Relaxed structures: amorphous SiO2/HfO2 with an oxide layer of 50% Ag and 50% Nd

Each slab has the added oxide between SiO2 below and HfO2 above. Learned potentials melted, quenched and relaxed it. DFT then relaxed only its middle, for up to 12 steps.

A slab (Ag4Hf24Nd4O104Si24), relaxed in r2SCAN:
160
Lattice="10.5 0 0 0 10.5 0 0 0 29" pbc="T T F"
O 5.884 4.93 5.271
O 6.747 2.186 5.357
O 7.482 9.965 5.423
O 4.007 6.961 5.555
O 6.456 7.503 5.569
O 4.28 2.982 5.72
O 2.395 1.121 5.839
O 2.08 8.963 5.763
Si 5.82 3.424 5.926
O 1.711 3.65 5.923
O 1.597 6.34 5.892
Si 5.43 6.338 5.998
Si 7.099 0.85 6.223
Si 2.645 7.499 6.245
Si 7.484 8.54 6.235
O 9.919 5.189 6.342
O 8.898 7.745 6.281
Si 2.865 2.581 6.36
Si 1.023 4.974 6.534
Si 1.762 10.338 6.593
O 0.201 0.15 6.923
O 5.765 0.5 7.123
O 8.332 1.097 7.243
Si 9.241 6.435 7.172
O 6.34 3.605 7.467
O 5.428 6.012 7.613
O 2.886 7.628 7.849
O 7.07 8.876 7.783
O 7.943 5.783 7.863
O 3.097 2.569 7.959
O 2.472 10.2 8.037
Si 9.657 0.679 8.053
O 1.308 4.886 8.136
Si 6.574 5.019 8.25
O 10.321 6.966 8.293
Si 6.027 9.979 8.373
O 10.076 2.051 8.848
Si 3.154 8.936 8.771
O 4.735 9.194 8.901
Si 0.533 5.785 9.22
O 9.365 10.081 9.189
O 6.802 0.117 9.628
Si 3.056 2.592 9.552
O 6.557 4.92 9.839
O 10.066 4.613 9.865
Si 0.001 3.038 10.032
O 3.952 3.812 10.138
O 3.621 1.218 10.233
O 1.588 2.882 10.19
O 2.468 8.863 10.209
Si 8.14 9.917 10.272
O 1.452 6.363 10.407
O 7.949 8.436 10.773
O 7.28 2.791 11.128
Si 6.927 4.383 11.328
O 9.869 2.619 11.497
O 8.442 0.399 11.562
Si 1.837 9.097 11.67
Si 4.017 3.988 11.756
Si 3.691 1.028 11.864
Si 8.379 1.952 11.944
O 0.283 8.944 11.912
Si 1.891 6.277 11.983
O 8.113 5.15 12.074
O 5.513 4.407 12.174
O 3.034 5.177 12.238
O 2.463 10.49 12.287
O 3.478 2.587 12.425
Nd 9.051 7.364 12.39
O 5.032 0.521 12.531
O 2.48 7.749 12.503
O 0.59 5.937 12.844
Ag 6.382 9.691 13.321
O 8.355 2.18 13.537
Nd 10.085 3.958 13.629
Ag 9.645 0.166 14.113
O 7.814 8.41 14.054
O 9.015 6.099 14.58
Ag 4.194 0.866 14.71
O 6.649 4.611 14.889
O 0.567 2.562 15.033
Ag 4.689 5.345 15.025
Nd 2.058 8.125 15.042
O 10.38 8.729 15.087
Si 8.002 5.193 15.464
O 2.831 6.097 15.61
O 3.884 9.342 15.622
Nd 6.763 2.376 15.848
Hf 8.692 7.985 15.758
O 8.883 3.869 15.876
O 4.359 2.542 16.105
O 8.754 1.062 16.37
O 7.157 8.937 16.685
Hf 10.234 2.325 16.754
O 7.932 6.217 16.761
Hf 5.106 9.087 17.126
O 1.533 7.605 17.438
O 6.372 0.697 17.542
O 1.547 1.459 17.476
Hf 3.16 2.816 17.596
O 1.654 4.266 17.551
Hf 2.983 6.159 17.595
O 4.583 7.29 17.604
O 6.784 3.837 17.705
O 9.48 8.588 17.918
Hf 8.202 10.216 18.021
O 4.088 4.587 18.253
O 9.657 3.551 18.422
Hf 8.259 5.062 18.383
O 4.256 9.971 18.655
O 9.716 0.86 18.754
O 4.321 2.284 19.142
Hf 0.466 7.763 19.088
O 9.854 6.021 19.212
Hf 1.003 0.771 19.34
Hf 5.58 0.709 19.42
Hf 5.642 3.97 19.386
Hf 0.722 4.416 19.352
O 1.885 6.103 19.645
O 6.981 5.575 19.744
O 7.171 9.837 19.695
O 1.687 2.625 19.838
O 1.494 9.411 19.764
O 6.836 2.422 19.898
O 0.516 0.754 21.464
O 5.768 0.751 21.466
O 0.512 4.241 21.474
O 5.763 4.241 21.468
O 0.515 7.74 21.464
O 5.766 7.741 21.462
O 3.041 0.744 21.655
O 8.291 0.747 21.662
O 3.037 4.24 21.668
O 8.288 4.244 21.671
O 3.037 7.738 21.652
O 8.288 7.745 21.659
Hf 1.925 9.492 21.941
Hf 7.175 9.496 21.949
Hf 1.921 2.491 21.954
Hf 7.173 2.495 21.956
Hf 1.92 5.988 21.953
Hf 7.173 5.993 21.951
Hf 4.507 0.741 23.046
Hf 9.76 0.745 23.049
Hf 4.505 7.738 23.041
Hf 9.757 7.744 23.046
Hf 4.508 4.239 23.051
Hf 9.757 4.243 23.057
O 0.549 2.491 23.428
O 5.797 2.493 23.425
O 0.547 5.996 23.425
O 5.796 5.992 23.418
O 0.548 9.496 23.408
O 5.796 9.492 23.413
O 3.357 2.487 23.48
O 8.609 2.494 23.485
O 3.358 5.994 23.477
O 8.607 5.999 23.479
O 3.358 9.489 23.466
O 8.61 9.494 23.477

A slab (Ag4Hf24Nd4O104Si24), relaxed in r2SCAN:
160
Lattice="10.5 0 0 0 10.5 0 0 0 29" pbc="T T F"
O 0.84 8.941 5.149
O 9.098 7.178 5.391
O 3.725 9.862 5.412
O 5.346 7.885 5.468
O 6.382 10.398 5.602
O 1.665 0.791 5.715
O 8.989 4.465 5.653
O 8.192 1.866 5.808
O 4.191 5.452 5.844
O 2.261 3.598 5.88
O 6.791 5.821 5.868
Si 9.937 8.491 5.927
Si 2.143 9.735 5.853
Si 5.168 9.394 6.035
O 8.937 9.77 6.017
Si 8.383 5.905 6.138
Si 7.77 0.373 6.316
Si 5.375 6.476 6.266
Si 1.586 2.216 6.478
Si 9.028 3.075 6.505
O 0.037 2.566 6.683
Si 2.922 4.879 6.671
O 1.899 6.135 6.91
O 2.336 8.826 7.214
O 10.449 7.977 7.382
Si 1.474 7.513 7.69
O 5.347 9.317 7.664
O 8.534 5.994 7.763
O 7.542 0.557 7.912
O 2.355 1.893 7.864
O 5.153 6.781 7.863
O 8.458 3.424 8.003
O 3.437 4.273 8.102
Si 5.214 8.133 8.778
Si 2.932 2.97 8.917
Si 8.52 4.809 8.873
O 1.777 7.175 9.236
Si 7.664 9.997 9.19
O 9.208 9.474 9.282
O 6.68 8.624 9.499
O 7.118 4.907 9.692
O 3.984 8.437 9.765
O 4.097 2.322 9.852
O 1.775 3.531 9.923
O 9.709 4.899 9.962
O 1.304 9.469 10.171
Si 2.422 8.265 10.251
O 7.433 0.3 10.588
Si 10.225 9.504 10.578
O 8.872 2.584 10.701
Si 9.405 3.995 11.303
Si 6.672 4.921 11.274
O 9.946 0.375 11.367
Si 8.547 1.198 11.439
Si 4.452 2.576 11.45
O 5.515 3.807 11.501
Si 1.839 3.889 11.508
O 9.684 8.267 11.53
O 6.136 6.372 11.684
O 2.528 7.887 11.786
O 2.437 5.338 11.87
O 2.956 2.868 12.12
O 0.312 3.779 12.09
O 8.111 4.618 12.071
Nd 7.105 8.251 12.168
O 5.064 1.362 12.289
Si 2.221 6.64 12.802
O 7.965 1.376 12.891
O 0.63 6.673 13.151
Si 10.059 7.886 13.161
O 8.609 7.324 13.652
O 0.06 9.234 13.805
O 6.323 9.535 13.843
Hf 6.249 1.067 13.909
O 3.136 6.883 14.092
Ag 2.461 2.308 14.527
O 6.588 3.009 14.637
Ag 2.719 8.941 14.571
O 4.006 4.168 14.748
O 2.18 0.278 15.366
Si 5.145 3.268 15.425
O 8.879 4.402 15.359
O 7.659 0.639 15.461
O 4.763 1.666 15.54
O 6.632 7.205 15.636
Hf 8.448 6.275 15.744
Hf 6.747 9.23 15.938
Nd 10.332 9.963 15.933
Hf 8.309 2.612 15.975
Nd 4.338 6.218 16.033
O 9.91 7.537 16.048
O 4.949 9.54 16.347
O 10.1 1.815 16.478
O 5.581 4.251 16.662
Ag 1.068 6.657 16.805
Hf 3.459 0.293 17.061
O 8.091 9.334 17.434
O 2.711 5.784 17.572
O 2.573 2.254 17.721
O 8.092 5.791 17.685
O 1.251 10.374 17.677
O 7.536 2.818 17.753
Hf 0.665 1.87 18.23
O 3.308 9.141 18.272
Hf 6.416 4.766 18.438
O 5.176 6.34 18.461
O 4.666 1.041 18.582
O 10.086 3.385 18.982
O 9.774 0.733 19.209
O 10.33 8.374 19.177
O 4.821 3.985 19.439
Hf 3.432 5.75 19.437
Hf 1.692 9.296 19.375
Hf 8.576 9.401 19.387
Hf 8.44 2.306 19.538
Hf 3.612 2.387 19.516
Nd 9.512 6.051 19.479
Ag 5.244 9.361 19.553
O 7.403 0.557 20.015
O 2.078 0.773 19.994
O 2.309 4.112 19.993
O 7.608 4.19 20.011
O 2.268 7.404 20.025
O 7.743 7.661 19.984
O 3.533 2.356 21.65
O 8.781 2.367 21.641
O 3.535 5.862 21.648
O 8.785 5.853 21.641
O 3.531 9.358 21.649
O 8.779 9.355 21.64
O 1.007 2.36 21.835
O 6.255 2.36 21.836
O 1.01 5.861 21.84
O 6.258 5.859 21.834
O 1.005 9.36 21.835
O 6.254 9.36 21.837
Hf 2.124 0.61 22.131
Hf 7.371 0.61 22.124
Hf 2.127 4.109 22.132
Hf 7.378 4.109 22.127
Hf 2.126 7.611 22.133
Hf 7.374 7.61 22.123
Hf 4.793 2.358 23.232
Hf 10.04 2.359 23.225
Hf 4.795 5.858 23.23
Hf 10.039 5.857 23.227
Hf 4.789 9.358 23.232
Hf 10.038 9.358 23.224
O 3.498 0.608 23.603
O 8.748 0.611 23.589
O 3.504 4.111 23.602
O 8.751 4.111 23.602
O 3.501 7.611 23.605
O 8.749 7.606 23.593
O 0.688 0.609 23.653
O 5.941 0.609 23.656
O 0.692 4.107 23.655
O 5.945 4.108 23.654
O 0.69 7.611 23.657
O 5.943 7.608 23.653

A slab (Ag4Hf24Nd4O104Si24), relaxed in r2SCAN:
160
Lattice="10.5 0 0 0 10.5 0 0 0 29" pbc="T T F"
O 9.739 0.756 5.259
O 1.187 9.284 5.388
O 9.006 8.667 5.587
O 8.738 3.546 5.686
O 8.251 6.157 5.67
Si 10.173 9.781 5.845
O 2.245 6.961 6.045
O 3.973 8.956 5.988
O 6.047 0.08 6.104
Si 9.345 2.083 6.169
O 5.645 2.652 6.195
O 3.972 4.904 6.195
O 6.487 8.022 6.257
Si 2.411 8.58 6.26
Si 8.047 7.609 6.384
Si 8.325 4.835 6.607
O 3.032 2.526 6.713
Si 5.438 9.182 6.663
O 0.265 2.458 6.835
Si 4.377 3.445 6.827
Si 6.451 1.424 6.907
O 8.058 1.578 7.03
Si 2.793 5.747 6.974
O 1.712 4.614 7.446
Si 1.647 2.975 7.468
O 6.914 4.845 7.454
O 10.213 9.863 7.466
O 9.506 5.06 7.72
O 2.159 9.079 7.796
O 8.411 7.379 7.993
O 3.34 6.514 8.286
O 5.422 9.258 8.306
O 5.941 1.275 8.44
O 4.755 3.789 8.387
O 0.404 7.352 8.389
Si 0.667 8.96 8.41
Si 9.608 6.411 8.618
Si 6.05 4.673 8.835
O 1.731 2.239 8.897
Si 5.965 10.412 9.34
O 9.821 1.148 9.609
O 5.301 5.909 9.624
Si 3.753 6.38 9.832
O 0.675 9.29 9.926
O 7.531 10.123 9.943
O 7.175 4.355 9.994
Si 0.694 1.894 10.105
O 9.264 6.078 10.14
O 2.651 5.408 10.523
O 5.069 10.492 10.647
Si 8.715 0.554 10.662
O 3.748 7.733 10.793
O 0.229 3.205 10.87
Si 8.027 5.4 10.985
O 1.464 0.869 11.175
Si 0.748 9.883 11.388
O 8.029 1.691 11.521
O 7.142 6.571 11.649
O 9.654 10.134 11.729
Nd 4.283 1.65 12.116
O 8.776 4.495 12.125
Si 2.448 5.016 12.126
O 1.641 8.86 12.249
O 3.347 3.711 12.296
Si 10.214 3.737 12.33
Si 3.04 7.96 12.296
Nd 6.28 8.889 12.287
O 0.917 4.771 12.675
O 2.819 6.457 12.86
O 6.14 0.73 13.177
O 4.076 8.853 13.167
O 9.93 2.544 13.404
Hf 7.796 1.774 13.56
Ag 6.492 5.973 13.585
O 3.028 1.008 13.887
O 7.711 8.377 13.908
O 4.672 3.005 14.583
O 7.394 3.308 14.745
O 8.477 0.455 14.835
Si 3.391 2.159 14.998
Nd 0.202 1.142 15.259
Hf 3.41 9.738 15.344
O 2.071 3.011 15.39
O 5.452 5.667 15.389
O 1.461 9.855 15.398
O 3.314 7.734 15.636
O 5.594 9.201 15.64
Hf 7.604 9.13 15.652
Hf 5.953 3.8 15.958
O 3.769 1.178 16.227
Hf 5.075 7.32 16.393
Ag 1.244 7.796 16.555
O 7.148 7.378 16.784
Ag 9.05 3.787 16.997
O 9.069 9.565 17.061
O 0.233 2.316 17.192
Hf 1.852 3.647 17.303
O 5.791 2.35 17.39
O 3.665 4.616 17.45
O 0.553 5.177 17.498
O 3.623 9.638 17.473
O 7.067 4.651 17.577
Hf 4.285 1.165 18.334
O 5 7.04 18.434
O 0.025 7.892 18.449
O 2.557 2.185 18.516
Si 9.279 8.928 18.545
Hf 7.131 6.391 18.702
Ag 7.125 0.146 19.009
O 8.505 2.224 19.093
O 8.031 8.06 19.066
Hf 6.788 3.12 19.185
Hf 3.739 5.467 19.208
Hf 0.354 6.088 19.239
O 2.433 7.033 19.196
Hf 3.382 8.834 19.262
Nd 0.248 1.556 19.416
O 8.916 5.453 19.583
O 5.056 9.996 19.585
O 9.391 10.136 19.626
O 1.873 4.668 19.717
O 5.312 2.044 19.797
O 5.684 4.955 19.758
O 2 10.125 19.758
O 0.175 3.363 21.403
O 3.7 3.364 21.406
O 7.188 3.361 21.409
O 0.19 8.614 21.401
O 3.71 8.615 21.399
O 7.2 8.612 21.404
O 0.191 0.641 21.594
O 3.696 0.643 21.592
O 7.194 0.643 21.601
O 0.192 5.889 21.601
O 3.698 5.89 21.602
O 7.194 5.892 21.607
Hf 1.943 4.783 21.886
Hf 5.446 4.777 21.895
Hf 8.94 4.777 21.892
Hf 1.944 10.032 21.879
Hf 5.446 10.028 21.883
Hf 8.942 10.027 21.885
Hf 0.187 2.115 22.986
Hf 3.692 2.113 22.987
Hf 7.19 2.114 22.994
Hf 0.196 7.366 22.987
Hf 3.701 7.368 22.987
Hf 7.198 7.368 22.994
O 1.941 0.973 23.404
O 5.437 0.968 23.41
O 8.943 0.968 23.412
O 1.934 3.413 23.353
O 5.44 3.411 23.372
O 8.934 3.411 23.37
O 1.947 6.226 23.41
O 5.445 6.223 23.418
O 8.949 6.221 23.416
O 1.951 8.666 23.35
O 5.451 8.665 23.362
O 8.947 8.664 23.364

A slab (Ag4Hf24Nd4O104Si24), relaxed in r2SCAN:
160
Lattice="10.5 0 0 0 10.5 0 0 0 29" pbc="T T F"
O 0.157 7.94 5.343
O 8.508 2.124 5.375
O 2.84 7.321 5.425
O 8 7.351 5.386
O 0.565 1.267 5.53
O 2.162 9.77 5.54
O 5.884 2.443 5.615
O 5.411 6.386 5.59
O 3.276 1.653 5.746
O 7.429 4.682 5.744
O 9.048 9.944 5.741
Si 1.643 8.293 5.922
Si 9.534 1 6.008
Si 7.337 3.072 6.049
Si 9.2 8.319 5.992
Si 6.974 6.236 6.062
Si 1.981 0.748 6.155
Si 3.934 6.487 6.285
O 3.195 5.057 6.51
Si 4.66 1.943 6.565
O 4.979 0.571 7.38
O 1.437 8.235 7.519
O 9.583 1.3 7.612
O 9.196 7.953 7.595
O 7.467 2.858 7.657
O 4.41 3.12 7.654
O 7.012 6.582 7.663
O 4.149 7.168 7.726
O 1.915 0.639 7.8
Si 3.121 4.091 7.798
O 1.792 3.168 7.93
O 7.395 0.229 8.227
Si 8.22 1.629 8.415
Si 5.835 0.018 8.633
Si 8.152 7.243 8.623
Si 1.863 1.843 8.892
O 5.436 9.029 9
Si 1.599 8.148 9.132
O 3.206 4.941 9.16
Si 4.506 7.745 9.159
O 9.063 6.005 9.281
O 1.059 6.69 9.59
O 3.098 8.284 9.729
O 5.628 1.06 9.843
O 3.156 1.927 9.868
O 8.535 1.999 9.947
O 7.66 8.051 9.88
O 0.645 1.728 9.956
O 0.799 9.238 10.047
O 5.06 6.498 10.087
O 5.185 3.688 10.254
Si 4.308 5.056 10.319
Si 10.207 6.314 10.367
Si 4.635 2.134 10.501
Si 9.809 1.538 10.831
O 10.424 4.986 11.256
O 9.589 0.027 11.376
Ag 7.291 6.455 11.351
O 9.988 7.555 11.507
Si 0.017 9.171 11.482
O 3.613 5.076 11.767
O 4.753 1.869 12.072
O 9.811 2.552 12.137
Si 9.511 4.19 12.349
O 7.951 4.543 12.259
Ag 6.551 2.991 12.496
O 0.667 9.252 12.957
Si 3.756 5.469 13.319
O 4.301 7.022 13.375
Ag 3.663 1.813 13.752
O 10.088 4.601 13.787
O 2.324 5.34 14.026
Nd 0.512 6.974 14.035
O 4.868 4.563 14.093
Ag 8.621 1.961 14.224
Si 3.969 7.893 14.7
O 2.42 8.265 14.804
O 4.839 9.28 14.758
Nd 1.076 3.704 15.276
Nd 1.127 10.224 15.253
O 2.579 1.803 15.444
O 7.174 3.011 15.557
Hf 6.073 4.56 15.657
O 10.249 1.658 15.837
O 10.332 8.37 15.761
O 4.371 6.993 16.022
O 5.763 0.888 16.119
O 0.439 5.794 16.092
Si 5.474 9.808 16.155
O 7.214 5.996 16.264
O 6.689 8.907 16.647
Hf 7.024 1.979 17.392
O 5.38 3.721 17.39
Hf 0.174 7.188 17.413
O 4.346 9.539 17.388
O 1.482 0.563 17.569
Nd 3.48 1.885 17.572
O 1.412 3.246 17.64
O 8.729 3.201 17.72
Hf 6.948 7.251 17.733
O 1.706 8.526 17.66
Hf 3.464 7.486 17.787
O 8.41 0.585 17.892
Hf 10.306 1.778 17.888
O 8.812 7.918 18
O 2.251 6.014 18.186
O 5.06 6.493 18.544
O 5.685 1.179 18.672
O 10.29 5.629 18.893
Hf 1.541 4.482 19.203
O 7.268 5.746 19.161
Hf 8.812 9.551 19.234
Hf 1.616 9.86 19.241
Hf 8.746 4.426 19.287
Hf 5.409 4.618 19.274
Hf 4.971 10.019 19.371
O 10.361 0.439 19.463
O 3.261 0.572 19.534
O 3.506 3.674 19.555
O 6.837 8.827 19.593
O 6.916 3.278 19.72
O 3.455 8.476 19.689
O 10.438 3.16 19.762
O 0.025 8.465 19.758
O 1.688 4.435 21.385
O 5.185 4.441 21.382
O 8.687 4.436 21.38
O 1.689 9.683 21.384
O 5.186 9.691 21.38
O 8.683 9.686 21.381
O 1.686 1.906 21.576
O 5.185 1.913 21.575
O 8.687 1.909 21.577
O 1.686 7.156 21.578
O 5.186 7.163 21.581
O 8.686 7.158 21.571
Hf 3.435 3.026 21.866
Hf 6.936 3.027 21.863
Hf 10.437 3.023 21.866
Hf 3.434 8.275 21.868
Hf 6.937 8.277 21.864
Hf 10.436 8.272 21.863
Hf 1.685 0.436 22.968
Hf 5.185 0.44 22.965
Hf 8.684 0.438 22.966
Hf 1.685 5.686 22.97
Hf 5.185 5.69 22.969
Hf 8.685 5.689 22.963
O 3.437 4.394 23.341
O 6.936 4.395 23.337
O 10.436 4.393 23.337
O 3.437 9.644 23.341
O 6.936 9.645 23.339
O 10.434 9.642 23.335
O 3.435 1.586 23.392
O 6.934 1.587 23.39
O 10.436 1.584 23.395
O 3.433 6.836 23.396
O 6.939 6.837 23.391
O 10.433 6.835 23.392

A slab (Ag4Hf24Nd4O104Si24), relaxed in r2SCAN:
160
Lattice="10.5 0 0 0 10.5 0 0 0 29" pbc="T T F"
O 2.934 7.616 5.137
O 2.021 5.082 5.291
O 2.283 10.496 5.505
O 10.009 3.853 5.656
O 4.697 5.555 5.696
Si 3.159 6.142 5.821
O 1.854 2.555 5.911
O 7.084 4.106 5.912
Si 2.674 8.983 6.019
Si 1.091 3.98 6.089
O 6.705 0.15 6.27
Si 2.622 1.268 6.489
O 4.266 1.364 6.477
Si 8.585 3.684 6.503
O 9.384 10.019 6.466
Si 6.032 5.204 6.585
O 4.204 9.258 6.597
O 8.49 2.088 6.846
O 6.965 6.523 6.839
Si 5.177 0.056 6.876
O 1.292 8.655 6.851
Si 8.154 0.487 6.997
O 9.471 7.399 7.069
Si 10.236 8.835 7.262
O 2.877 6.383 7.409
O 1.141 4.42 7.656
O 8.774 4.814 7.683
Si 8.352 6.4 7.702
O 2.164 1.002 8.049
O 5.543 4.683 8.059
O 5.476 10.496 8.439
Si 2.068 5.465 8.472
O 8.065 0.122 8.575
O 4.567 2.474 8.808
O 10.206 9.215 8.843
Si 4.716 4.02 9.237
O 3.255 4.705 9.331
O 8.431 6.497 9.302
Si 4.949 1.087 9.544
O 1.277 6.332 9.54
Si 2.009 1.222 9.664
Si 8.885 9.801 9.683
O 1.321 2.701 9.912
O 3.492 0.665 10.162
O 7.946 8.715 10.374
O 5.533 4.046 10.645
O 9.51 4.312 10.615
O 1.206 0.263 10.697
Si 8.917 5.87 10.725
O 5.539 7.548 10.68
O 9.2 0.386 10.834
O 5.868 1.427 10.818
Ag 3.856 8.939 10.776
Si 0.394 3.498 11.057
Si 1.171 6.298 11.184
Si 6.979 7.793 11.299
O 10.128 6.721 11.407
O 7.653 6.316 11.64
Si -0.001 0.651 11.747
O 1.33 4.706 11.651
Si 5.61 2.783 11.759
Ag 4.322 5.931 11.774
O 2.189 7.283 11.898
O 0.066 2.271 12.082
O 4.227 2.88 12.539
O 6.927 2.837 12.692
O 6.943 8.656 12.729
O 0.065 10.202 13.023
O 4.271 8.352 13.22
Nd 1.991 8.914 13.668
Si 5.754 8.488 13.836
Si 7.094 3.181 14.293
O 7.545 4.72 14.401
Ag 3.827 6.48 14.469
O 3.301 0.493 14.629
Nd 3.29 2.894 14.645
O 5.817 9.895 14.714
O 6.092 7.22 14.759
Nd 8.513 10.19 14.847
O 1.088 7.293 14.925
O 8.207 2.19 15.055
O 5.716 2.751 15.067
O 0.924 3.69 15.252
Si 4.4 10.231 15.544
O 10.395 0.608 15.646
O 3.149 5.073 15.85
Hf 7.483 6.162 15.787
O 8.418 8.145 15.935
O 3.702 8.81 15.961
Hf 1.03 5.632 16.074
Hf 10.255 2.441 16.292
O 9.398 5.61 16.317
Ag 0.712 9.092 16.35
O 6.236 4.813 16.745
O 4.825 0.522 16.891
O 3.504 2.861 16.979
O 7.824 10.486 17.127
Nd 6.808 2.095 17.167
Hf 4.44 4.663 17.486
O 8.883 3.167 17.629
O 1.937 6.954 17.552
O 1.02 1.978 17.809
O 0.632 4.732 17.934
Hf 8.483 8.703 17.938
O 7.454 6.733 17.999
Hf 3.483 8.298 17.975
Hf 3.429 1.319 18.209
O 4.609 6.54 18.185
O 2.396 10.074 18.193
Hf 8.982 5.161 18.382
O 10.206 9.54 18.373
O 5.295 3.292 18.778
O 9.883 7.002 18.784
O 5.17 8.908 18.956
Hf 1.217 6.39 19.393
Hf 0.88 3.24 19.455
Hf 6.083 7.12 19.534
Hf 0.738 0.026 19.64
O 2.503 4.714 19.652
O 4.606 0.95 19.804
O 2.721 7.928 19.849
O 7.528 8.882 19.767
O 2.189 1.602 19.858
O 7.661 4.416 19.864
O 10.052 1.561 20.086
O 10.171 4.78 20.112
Hf 5.95 10.135 20.629
Hf 6.001 3.511 20.653
O 5.102 5.489 20.704
O 6.957 1.667 20.796
O 7.477 6.66 21.104
O 5.454 8.116 21.335
O 1.927 9.924 21.334
O 1.562 3.28 21.459
O 1.781 6.54 21.474
O 9.938 9.899 21.457
Hf 3.139 1.288 21.596
Hf 8.744 1.145 21.748
O 4.187 3.106 21.748
Hf 8.777 4.968 21.713
O 9.824 6.758 21.712
Hf 3.081 4.901 21.773
Hf 3.37 8.325 21.782
O 9.433 3.064 21.953
O 4.365 10.248 22.02
Hf 8.44 8.267 22.119
O 7.437 10.061 22.117
O 6.868 4.48 22.493
Hf 5.995 6.344 22.572
O 3.999 6.491 22.834
Hf 0.746 9.998 23.047
Hf 0.57 3.113 23.153
Hf 0.684 6.651 23.172
O 1.958 1.329 23.259
O 9.954 1.147 23.441
O 2.039 8.376 23.413
O 1.95 4.755 23.482
O 9.974 4.938 23.494
O 7.27 7.471 23.524
O 10.011 8.408 23.597

A slab (Ag4Hf24Nd4O104Si24), relaxed in r2SCAN:
160
Lattice="10.5 0 0 0 10.5 0 0 0 29" pbc="T T F"
O 0.076 7.246 5.164
O 2.615 6.814 5.34
O 3.907 4.44 5.745
O 7.717 6.801 5.693
O 5.443 2.107 5.831
O 1.752 9.341 5.806
O 6.523 4.466 5.881
Si 1.427 7.761 5.915
O 3.986 0.092 5.99
O 5.176 6.732 5.982
Si 9.23 7.217 6.093
Si 3.738 6.014 6.172
O 6.92 10.473 6.176
Si 5.208 3.607 6.308
O 9.103 8.836 6.279
Si 6.545 5.991 6.449
Si 5.449 0.635 6.51
Si 2.524 10.424 6.737
Si 8.323 10.082 6.947
O 1.488 1.186 6.963
O 9.348 0.839 7.149
O 9.539 5.99 7.137
O 10.342 3.313 7.178
O 1.266 7.563 7.532
Si 0.108 1.765 7.658
O 3.376 6.123 7.757
O 5.057 3.62 7.924
Si 10.142 4.735 7.958
O 5.37 0.556 8.129
O 6.45 5.825 8.1
O 2.964 9.984 8.256
O 7.96 9.428 8.373
Si 2.001 6.512 8.528
O 1.083 5.178 8.568
Si 5.653 4.68 8.987
Si 4.172 0.146 9.135
O 9.181 4.48 9.24
O 0.274 1.788 9.297
O 6.693 3.888 9.927
Si 8.436 9.182 9.915
O 3.906 1.478 10.013
O 4.515 5.21 9.994
O 2.148 7.159 9.972
O 4.601 9.441 10.099
Si 8.232 3.817 10.325
O 9.57 10.268 10.292
O 8.938 7.757 10.441
Si 9.913 1.298 10.609
O 8.577 2.273 10.614
O 5.854 7.277 10.703
O 7.145 9.624 10.819
Si 5.754 8.855 11.022
Si 4.85 6.148 11.252
Si 3.68 1.584 11.638
Si 1.965 6.873 11.567
O 8.333 4.71 11.729
O 0.959 5.618 11.849
O 2.528 0.521 11.935
O 3.51 6.59 12.013
O 10.395 1.373 12.164
O 3.415 3.071 12.214
Ag 1.106 3.384 12.244
O 1.197 8.089 12.326
O 5.009 0.983 12.41
O 5.698 5.331 12.37
Nd 9.622 6.859 12.364
O 5.378 8.9 12.577
Si 7.164 4.829 12.908
Ag 8.099 1.257 13.098
Si 5.182 10.248 13.444
O 6.734 3.447 13.559
Nd 1.479 10.19 13.551
O 7.776 6.068 13.764
Nd 4.331 4.168 14.094
O 6.543 0.076 14.273
O 3.944 9.786 14.448
O 3.447 6.199 14.699
O 1.853 1.414 15.044
O 4.533 2.133 15.236
O 9.487 7.528 15.177
O 1.618 8.307 15.289
Ag 0.149 2.817 15.413
Ag 7.726 2.915 15.458
Hf 3.695 7.858 15.545
O 5.758 8.065 15.479
Hf 7.33 6.924 15.639
O 6.015 5.329 15.775
Si 3.062 2.081 15.912
O 2.584 3.679 16.02
Si 0.32 7.762 16.089
O 9.334 4.369 16.21
Nd 5.782 10.389 16.406
O 0.731 6.537 17.148
O 7.567 8.887 17.214
O 3.377 1.306 17.307
O 3.797 6.578 17.304
O 0.029 8.851 17.284
O 7.553 1.084 17.35
O 10.421 1.136 17.413
O 3.92 9.191 17.431
Hf 2.285 4.978 17.621
O 7.523 6.323 17.594
Hf 5.516 5.113 17.731
Hf 9.072 10.206 17.846
O 6.94 3.799 18.146
Hf 9.011 4.755 18.074
O 0.713 3.952 18.301
O 3.925 4.139 18.277
Hf 3.581 0.188 18.873
Hf 3.873 7.672 19.047
Hf 0.271 2.147 19.052
Hf 7.262 2.068 19.084
Hf 0.47 7.699 19.095
Hf 7.299 7.806 19.071
O 9.01 3.241 19.314
O 5.568 8.787 19.305
O 2.219 8.864 19.302
O 5.476 1.02 19.404
O 2.086 6.248 19.431
O 5.599 6.251 19.436
O 9.108 8.778 19.36
O 9.344 6.235 19.461
O 8.986 0.844 19.563
O 1.942 1.05 19.584
O 0.316 2.173 21.199
O 3.807 2.173 21.198
O 7.313 2.168 21.196
O 0.319 7.42 21.18
O 3.802 7.421 21.181
O 7.313 7.415 21.178
O 0.314 4.891 21.392
O 3.814 4.892 21.392
O 7.314 4.886 21.382
O 0.317 10.145 21.382
O 3.813 10.145 21.382
O 7.314 10.141 21.375
Hf 2.064 0.764 21.679
Hf 5.565 0.758 21.674
Hf 9.066 0.758 21.675
Hf 2.064 6.008 21.67
Hf 5.565 6.002 21.666
Hf 9.064 6.002 21.666
Hf 0.314 3.421 22.786
Hf 3.814 3.422 22.785
Hf 7.314 3.419 22.782
Hf 0.316 8.668 22.766
Hf 3.812 8.67 22.767
Hf 7.315 8.667 22.761
O 2.063 7.376 23.145
O 5.562 7.374 23.132
O 9.066 7.371 23.134
O 2.063 2.126 23.161
O 5.564 2.123 23.152
O 9.064 2.121 23.154
O 2.064 4.57 23.205
O 5.567 4.568 23.204
O 9.061 4.566 23.203
O 2.064 9.818 23.198
O 5.566 9.814 23.193
O 9.063 9.811 23.191
